Relaxed structures from a DFT study of the aqueous equilibrium [Bi(H2O)8]³⁺ + C2O4²⁻ ⇌ [Bi(C2O4)(H2O)6]⁺ + 2 H2O; ligand, in any protonation state: oxalate

They can include metastable forms and fragments. Learned potentials proposed many of the starting structures.

A dissolved species (1 Bi, 2 C, 8 H and 8 O atoms, charge +1, singlet), relaxed in B3LYP-D4 in a continuum of water:
19
pbc="F F F"
Bi 0.162 0.334 0.707
O -0.136 -1.779 -0.052
C -0.191 -1.968 -1.329
O -0.321 -3.06 -1.87
C -0.079 -0.675 -2.207
O 0.066 0.431 -1.553
O -0.131 -0.764 -3.428
O -0.869 -0.911 2.725
O 2.531 -0.302 0.314
O -2.231 0.534 0.373
O 0.297 2.825 0.096
H 0.539 2.967 -0.835
H -1.062 -1.839 2.507
H -2.678 1.049 1.068
H 2.692 -0.596 -0.6
H -2.453 0.971 -0.468
H -0.254 -0.952 3.477
H 0.967 3.303 0.613
H 3.151 0.432 0.464

A dissolved species (1 Bi, 2 C, 6 H and 7 O atoms, charge +1, singlet), relaxed in B3LYP-D4 in a continuum of water:
16
pbc="F F F"
Bi 0.733 -0.342 -0.968
O 1.76 1.225 0.313
C 1.089 1.716 1.302
O 1.495 2.573 2.076
C -0.352 1.13 1.485
O -0.706 0.225 0.621
O -1.065 1.524 2.396
O 1.38 -1.92 0.758
O -1.274 -1.719 -1.362
O -0.393 1.53 -2.032
H 1.366 -2.848 0.465
H 0.798 -1.877 1.538
H -1.067 -2.634 -1.618
H -1.859 -1.786 -0.587
H -1.12 1.887 -1.491
H -0.786 1.316 -2.897

A dissolved species (1 Bi, 2 C, 10 H and 9 O atoms, charge +1, singlet), relaxed in B3LYP-D4 in a continuum of water:
22
pbc="F F F"
Bi 0.521 -0.91 0.383
O -2.679 1.372 -3.019
C -1.74 2.054 -2.677
O -1.558 3.29 -3.114
C -0.637 1.571 -1.686
O -0.775 0.401 -1.244
O 0.264 2.396 -1.433
O 1.906 1.127 0.216
O -1.791 -1.829 0.03
O 2.508 -1.118 1.943
O 0.219 -2.906 1.966
O -0.514 0.129 1.902
H 2.266 -1.679 2.7
H -0.71 -2.995 2.238
H 1.415 1.723 -0.419
H -1.79 -2.757 -0.258
H 0.025 0.873 2.22
H 2.775 -0.266 2.326
H 2.772 0.949 -0.187
H -2.172 -1.325 -0.711
H -0.739 3.646 -2.705
H 0.435 -3.747 1.529

A dissolved species (1 Bi, 2 C, 8 H and 8 O atoms, charge +1, singlet), relaxed in B3LYP-D4 in a continuum of water:
19
pbc="F F F"
Bi -0.195 0.573 0.577
O -0.336 -1.579 -0.09
C -0.374 -1.826 -1.359
O -0.473 -2.943 -1.851
C -0.282 -0.571 -2.293
O -0.17 0.565 -1.688
O -0.317 -0.717 -3.509
O -0.287 -0.841 2.719
O 2.152 -0.017 0.421
O -2.656 0.329 0.304
O 0.849 2.816 -0.147
H 1.359 2.751 -0.972
H -0.078 -1.777 2.556
H -3.131 1.176 0.367
H 2.706 0.434 1.082
H -2.891 -0.038 -0.566
H 0.354 -0.549 3.39
H 1.466 3.185 0.507
H 2.304 -0.97 0.552

A dissolved species (1 Bi, 2 C, 10 H and 9 O atoms, charge +1, singlet), relaxed in B3LYP-D4 in a continuum of water:
22
pbc="F F F"
Bi 0.305 -0.159 0.516
O -1.581 -0.643 -0.716
C -1.8 0.041 -1.783
O -2.763 -0.105 -2.533
C -0.727 1.135 -2.115
O 0.251 1.231 -1.276
O -0.857 1.829 -3.118
O -1.56 1.15 1.533
O 1.307 2.043 1.505
O 0.959 -1.978 -1.047
O -0.887 -2.101 1.804
O 2.826 -0.014 -0.09
H -1.417 1.362 2.471
H -2.406 0.673 1.498
H 0.688 2.49 2.106
H 1.462 2.684 0.79
H 1.707 -2.51 -0.726
H 0.23 -2.605 -1.19
H -0.296 -2.862 1.934
H -1.631 -2.448 1.284
H 2.982 -0.043 -1.049
H 3.207 0.83 0.202

A dissolved species (1 Bi, 2 C, 8 H and 8 O atoms, charge +1, singlet), relaxed in B3LYP-D4 in a continuum of water:
19
pbc="F F F"
Bi 0.119 -0.213 -0.899
O -0.196 0.648 1.12
C -0.457 -0.144 2.117
O -0.659 0.242 3.259
C -0.503 -1.674 1.781
O -0.283 -1.971 0.549
O -0.737 -2.476 2.681
O 2.347 -1.162 -0.254
O -2.337 -0.615 -0.95
O -1.114 1.921 -1.475
O 1.837 1.62 -0.871
H 3.029 -1.085 -0.943
H 2.284 -2.109 -0.046
H -2.566 -1.556 -0.865
H -2.771 -0.306 -1.763
H -1.455 2.369 -0.682
H -0.544 2.576 -1.913
H 2.553 1.462 -0.233
H 1.451 2.475 -0.613

A dissolved species (1 Bi, 2 C, 10 H and 9 O atoms, charge +1, singlet), relaxed in B3LYP-D4 in a continuum of water:
22
pbc="F F F"
Bi 0.276 -0.162 0.52
O -1.59 -0.665 -0.733
C -1.812 0.029 -1.793
O -2.768 -0.122 -2.551
C -0.752 1.14 -2.106
O 0.218 1.242 -1.259
O -0.882 1.841 -3.104
O -1.639 1.066 1.558
O 1.139 2.056 1.57
O 0.992 -1.892 -1.107
O -0.837 -2.214 1.701
O 2.812 0.072 -0.03
H -1.562 1.16 2.523
H -2.479 0.602 1.407
H 0.437 2.719 1.683
H 1.796 2.482 0.995
H 1.785 -2.379 -0.825
H 0.306 -2.566 -1.252
H -1.469 -2.662 1.115
H -0.186 -2.896 1.936
H 2.95 0.529 -0.877
H 3.267 0.622 0.628

A dissolved species (1 Bi, 2 C, 10 H and 9 O atoms, charge +1, singlet), relaxed in B3LYP-D4 in a continuum of water:
22
pbc="F F F"
Bi 0.296 -0.163 0.509
O -1.512 -0.686 -0.821
C -1.777 0.085 -1.816
O -2.701 -0.075 -2.61
C -0.819 1.314 -1.989
O 0.137 1.404 -1.125
O -1.009 2.108 -2.905
O -1.668 0.949 1.552
O 1.018 1.942 1.853
O 1.081 -1.867 -1.144
O -0.841 -2.228 1.651
O 2.799 0.303 -0.023
H -1.585 1.056 2.515
H -2.483 0.438 1.413
H 0.549 2.744 1.566
H 1.961 2.147 1.736
H 0.374 -2.493 -1.375
H 1.819 -2.412 -0.821
H -1.489 -2.637 1.054
H -0.201 -2.932 1.849
H 3.121 -0.225 -0.773
H 2.93 1.227 -0.297

A dissolved species (1 Bi, 2 C, 12 H and 10 O atoms, charge +1, singlet), relaxed in B3LYP-D4 in a continuum of water:
25
pbc="F F F"
Bi -0.012 -0.156 0.123
O 1.581 1.258 -0.865
C 1.209 2.041 -1.81
O 1.942 2.828 -2.411
C -0.309 1.962 -2.204
O -1.019 1.126 -1.533
O -0.734 2.683 -3.107
O 0.28 1.768 1.731
O -2.291 0.45 1.211
O 0.983 -1.524 -1.714
O -0.392 -1.962 2.09
O -1.78 -1.807 -0.833
O 2.277 -0.827 1.148
H 1.186 2.12 1.689
H 0.147 1.509 2.659
H -3 0.399 0.549
H -2.301 1.373 1.514
H 1.94 -1.373 -1.797
H 0.881 -2.479 -1.566
H -1.298 -2.311 2.067
H 0.177 -2.741 1.978
H -2.134 -1.482 -1.677
H -2.551 -1.879 -0.247
H 2.254 -0.788 2.118
H 2.963 -0.19 0.886

A dissolved species (1 Bi, 2 C, 12 H and 10 O atoms, charge +1, singlet), relaxed in B3LYP-D4 in a continuum of water:
25
pbc="F F F"
Bi -0.128 0.077 0.067
O 1.774 -1.251 0.409
C 2.676 -1.281 -0.502
O 3.711 -1.949 -0.457
C 2.403 -0.384 -1.762
O 1.305 0.285 -1.747
O 3.229 -0.363 -2.675
O -1.946 0.383 -1.775
O -2.188 1.301 1.352
O -0.098 2.581 -0.546
O 1.289 1.318 1.715
O -0.598 -1.296 2.225
O -0.724 -2.149 -0.954
H -1.736 -0.127 -2.575
H -1.965 1.31 -2.066
H -2.069 1.227 2.313
H -3.016 0.828 1.172
H -0.977 2.966 -0.395
H 0.078 2.708 -1.493
H 0.811 2.05 2.14
H 1.581 0.74 2.44
H -1.487 -1.688 2.215
H 0.009 -2.053 2.285
H -0.265 -2.876 -0.5
H -1.67 -2.358 -0.886

A dissolved species (1 Bi, 2 C, 12 H and 10 O atoms, charge +1, singlet), relaxed in B3LYP-D4 in a continuum of water:
25
pbc="F F F"
Bi 0.074 -0.14 -0.039
O -1.003 3.545 2.053
C -0.916 2.489 1.424
O 0.172 1.847 1.203
C -2.22 1.848 0.83
O -2.06 0.744 0.189
O -3.3 2.412 1.001
O -0.857 -0.913 -2.342
O 2.602 0.402 0.277
O 0.379 1.671 -1.782
O -1.499 -2.11 0.49
O 1.401 -2.435 -0.57
O 0.403 -0.85 2.339
H -1.405 -0.229 -2.763
H -1.451 -1.672 -2.223
H 2.728 1.329 0.539
H 3.107 0.3 -0.547
H 0.872 1.359 -2.559
H 0.904 2.406 -1.423
H -1.22 -2.907 0.009
H -2.403 -1.929 0.181
H 1.78 -2.419 -1.464
H 2.168 -2.526 0.018
H 0.572 -1.805 2.417
H 1.174 -0.415 2.741

A dissolved species (1 Bi, 2 C, 10 H and 9 O atoms, charge +1, singlet), relaxed in B3LYP-D4 in a continuum of water:
22
pbc="F F F"
Bi 0.312 -0.163 0.514
O -1.524 -0.64 -0.795
C -1.763 0.118 -1.807
O -2.702 -0.019 -2.588
C -0.751 1.294 -2.021
O 0.213 1.365 -1.163
O -0.909 2.07 -2.958
O -1.642 0.946 1.609
O 1.179 1.979 1.713
O 1.043 -1.885 -1.129
O -0.805 -2.243 1.652
O 2.83 0.107 -0.042
H -1.585 0.96 2.58
H -2.468 0.476 1.403
H 0.454 2.502 2.094
H 1.617 2.581 1.089
H 0.34 -2.535 -1.3
H 1.811 -2.401 -0.829
H -1.607 -2.493 1.162
H -0.231 -3.025 1.604
H 3.011 0.026 -0.994
H 3.175 0.98 0.206

A dissolved species (1 Bi, 2 C, 10 H and 9 O atoms, charge +1, singlet), relaxed in B3LYP-D4 in a continuum of water:
22
pbc="F F F"
Bi 0.288 -0.162 0.501
O -1.519 -0.693 -0.828
C -1.787 0.076 -1.823
O -2.709 -0.089 -2.618
C -0.835 1.309 -1.997
O 0.123 1.402 -1.135
O -1.03 2.103 -2.912
O -1.672 0.969 1.532
O 1.019 1.933 1.856
O 1.074 -1.872 -1.146
O -0.847 -2.228 1.639
O 2.789 0.286 -0.047
H -1.593 1.072 2.496
H -2.49 0.463 1.388
H 0.543 2.736 1.586
H 1.96 2.145 1.741
H 0.367 -2.499 -1.373
H 1.813 -2.415 -0.822
H -1.323 -2.777 0.994
H -0.196 -2.823 2.046
H 3.072 -0.167 -0.859
H 2.952 1.229 -0.218

A dissolved species with 12 outer waters (1 Bi, 2 C, 36 H and 22 O atoms, charge +1, singlet), relaxed in B3LYP-D4 in a continuum of water:
61
pbc="F F F"
Bi 0.09 0.135 0.19
O -1.703 3.59 2.193
C -1.421 2.497 1.682
O -0.251 2.149 1.314
C -2.541 1.436 1.445
O -2.148 0.329 0.956
O -3.716 1.715 1.728
O -1.347 0.483 -1.943
O 2.351 0.83 1.189
O 1.04 2.126 -1.261
O -1.26 -2.089 -0.287
O 1.918 -1.888 -0.168
O 0.149 -0.787 2.421
H -1.523 1.447 -2.071
H -2.218 0.027 -1.842
H 2.4 1.814 1.151
H 3.024 0.527 0.538
H 1.643 1.743 -1.944
H 1.591 2.69 -0.668
H -0.755 -2.622 -0.946
H -2.11 -1.834 -0.721
H 2.733 -1.404 -0.442
H 2.093 -2.221 0.744
H -0.59 -1.441 2.515
H 0.967 -1.34 2.528
O 2.152 -2.604 2.459
H 1.621 -3.406 2.712
H 2.957 -2.614 2.997
O 0.397 -4.568 3.054
H -0.399 -4.058 2.769
H 0.421 -5.347 2.477
O -5.289 -0.114 0.365
H -6.034 0.377 -0.014
H -4.784 0.551 0.894
O 2.385 3.547 0.679
H 3.215 4.032 0.56
H 1.775 4.15 1.179
O 0.641 5.111 2.09
H -0.215 4.62 2.139
H 0.425 5.954 1.663
O -3.524 -1.08 -1.464
H -4.206 -0.733 -0.83
H -4.008 -1.522 -2.177
O 3.905 -0.172 -0.876
H 3.551 0.163 -1.738
H 4.845 -0.364 -1.01
O -1.603 -2.854 2.272
H -2.535 -2.878 2.537
H -1.592 -2.695 1.294
O 0.453 -0.857 -3.575
H 0.511 -1.735 -3.137
H -0.233 -0.373 -3.061
O -1.334 3.198 -2.029
H -0.394 2.994 -1.804
H -1.305 3.622 -2.9
O 2.548 0.725 -3.041
H 2.921 1.083 -3.86
H 1.825 0.09 -3.309
O 0.536 -3.183 -2.029
H 1.197 -2.866 -1.359
H 0.755 -4.105 -2.229

A dissolved species with 12 outer waters (1 Bi, 2 C, 34 H and 21 O atoms, charge +1, singlet), relaxed in B3LYP-D4 in a continuum of water:
58
pbc="F F F"
Bi -0.16 -0.138 0.168
O -2.092 -0.07 -1.094
C -2.252 0.87 -1.944
O -3.239 0.992 -2.678
C -1.09 1.912 -2.008
O -0.191 1.768 -1.111
O -1.077 2.792 -2.874
O -2.2 -0.188 1.744
O 0.12 1.884 1.754
O 0.602 -0.905 -1.993
O -0.942 -2.609 0.177
O 2.392 0.521 0.128
H -1.889 -0.558 2.611
H -2.819 -0.855 1.358
H -0.775 2.305 1.822
H 0.718 2.525 1.303
H 0.815 -1.874 -2.006
H 1.389 -0.392 -2.309
H -1.929 -2.569 0.17
H -0.701 -2.964 1.078
H 2.65 0.509 -0.827
H 2.42 1.479 0.361
O 1.761 3.416 -2.451
H 0.804 3.363 -2.662
H 2.117 4.125 -3.009
O -4.956 -1.081 -1.768
H -5.823 -0.691 -1.575
H -4.413 -0.339 -2.12
O -1.056 -1.198 3.978
H -0.232 -0.632 4.018
H -1.446 -1.186 4.864
O -2.508 2.528 1.78
H -2.612 1.548 1.812
H -2.91 2.857 2.598
O -0.365 -3.484 2.651
H 0.561 -3.698 2.841
H -0.577 -2.703 3.219
O 2.654 -1.379 2.129
H 2.699 -0.752 1.372
H 2.05 -2.077 1.832
O -3.654 -2.123 0.424
H -4.248 -2.751 0.861
H -4.155 -1.76 -0.35
O 1.15 0.288 3.782
H 1.72 -0.318 3.252
H 0.821 0.942 3.125
O 2.655 0.745 -2.556
H 3.457 0.601 -3.114
H 2.404 1.692 -2.64
O 2.07 3.253 0.349
H 2.692 3.914 0.686
H 1.972 3.429 -0.616
O 0.694 -3.583 -1.788
H 1.47 -3.991 -1.375
H 0.061 -3.42 -1.049
O 4.894 0.328 -4.093
H 5.681 0.143 -3.556
H 4.816 -0.441 -4.68
